Relaxed surfaces of HfW3N6 (P63/mcm)

Miller indices refer to the conventional cell with roughly a = 5.0 Å, c = 10.3 Å. A slab's termination, or an adsorbate's site, needn't be the most stable one. Unless it was free, the lattice is the bulk crystal's, which may come from another functional.

A (0001) slab (4 Hf, 24 N and 12 W atoms), relaxed in r2SCAN:
40
Lattice="5.0358 0 0 0 8.7222 0 0 0 25.7313" pbc="T T F"
Hf 5.014 0 7.829
N 3.375 0 8.897
N 0.803 1.404 8.895
N 0.803 7.318 8.895
N 3.291 2.903 9.014
N 0.833 4.361 9.024
N 3.291 5.819 9.014
W 4.227 4.361 10.07
W 1.748 0 10.227
W 4.144 1.527 10.22
W 1.655 2.874 10.154
W 1.655 5.848 10.154
W 4.144 7.195 10.22
N 3.398 0 11.411
N 0.803 1.401 11.39
N 3.321 2.949 11.432
N 0.912 4.361 11.416
N 3.321 5.774 11.432
N 0.803 7.321 11.39
Hf 2.516 4.361 12.816
Hf 0.002 0 12.915
N 1.606 0 14.316
N 4.233 1.413 14.3
N 1.715 2.96 14.341
N 4.156 4.361 14.32
N 1.715 5.762 14.341
N 4.233 7.31 14.3
W 3.409 2.834 15.511
W 0.77 4.361 15.505
W 3.409 5.889 15.511
W 0.863 1.487 15.577
W 0.863 7.235 15.577
W 3.327 0 15.661
N 1.685 0 16.708
N 4.263 1.458 16.717
N 4.263 7.264 16.717
N 1.715 2.957 16.836
N 4.178 4.361 16.834
N 1.715 5.765 16.836
Hf 2.54 4.361 17.902

A (0001) slab with Hf beyond the crystal's formula (3 Hf, 12 N and 6 W atoms), relaxed in r2SCAN:
21
Lattice="5.0358 0 0 -2.5179 4.3611 0 0 0 25.7313" pbc="T T F"
Hf 0 0 7.816
N 1.66 0 8.893
N -0.83 1.437 8.893
N 1.688 2.924 8.893
W 3.304 0 10.199
W 0.866 1.499 10.199
W -1.652 2.862 10.199
N 1.63 0 11.422
N -0.815 1.412 11.422
N 1.703 2.949 11.422
Hf 0 0 12.866
N 3.405 0 14.31
N 0.815 1.412 14.31
N -1.703 2.949 14.31
W 1.731 0 15.532
W -0.866 1.499 15.532
W 1.652 2.862 15.532
N 3.376 0 16.838
N 0.83 1.437 16.838
N -1.688 2.924 16.838
Hf 0 0 17.915

A (0001) slab with Hf2N6W2 beyond the crystal's formula (6 Hf, 30 N and 14 W atoms), relaxed in r2SCAN:
50
Lattice="5.0358 0 0 0 8.7222 0 0 0 31.097" pbc="T T F"
W 2.455 6.988 8.109
N 1.859 5.337 8.588
N 1.311 8.302 8.574
N 3.893 7.275 9.08
Hf 0.105 8.489 10.235
Hf 2.459 4.546 10.376
N 0.816 1.384 11.582
N 3.328 2.985 11.558
N 0.875 4.396 11.624
N 3.433 8.704 11.635
N 3.323 5.803 11.684
N 0.828 7.274 11.667
W 4.164 1.518 12.825
W 1.64 2.837 12.837
W 1.761 0.01 12.867
W 4.262 4.364 12.885
W 1.64 5.877 12.938
W 4.157 7.222 12.911
N 3.421 0.028 14.097
N 0.8 1.405 14.061
N 3.318 2.958 14.057
N 0.895 4.34 14.098
N 3.332 5.765 14.134
N 0.813 7.333 14.114
Hf 0 0 15.548
Hf 2.518 4.361 15.548
N 4.223 1.389 16.983
N 1.704 2.957 16.963
N 4.141 4.382 16.999
N 1.717 5.764 17.04
N 4.236 7.317 17.035
N 1.615 8.694 17
W 0.878 1.5 18.186
W 3.395 2.845 18.159
W 0.773 4.359 18.212
W 3.275 8.712 18.23
W 3.396 5.885 18.26
W 0.872 7.204 18.272
N 4.207 1.448 19.43
N 1.713 2.919 19.413
N 1.603 0.018 19.462
N 4.161 4.326 19.473
N 1.708 5.737 19.539
N 4.22 7.339 19.515
Hf 2.577 4.176 20.721
Hf 4.931 0.233 20.862
N 1.143 1.447 22.016
N 3.725 0.42 22.523
N 3.177 3.385 22.509
W 2.581 1.735 22.988
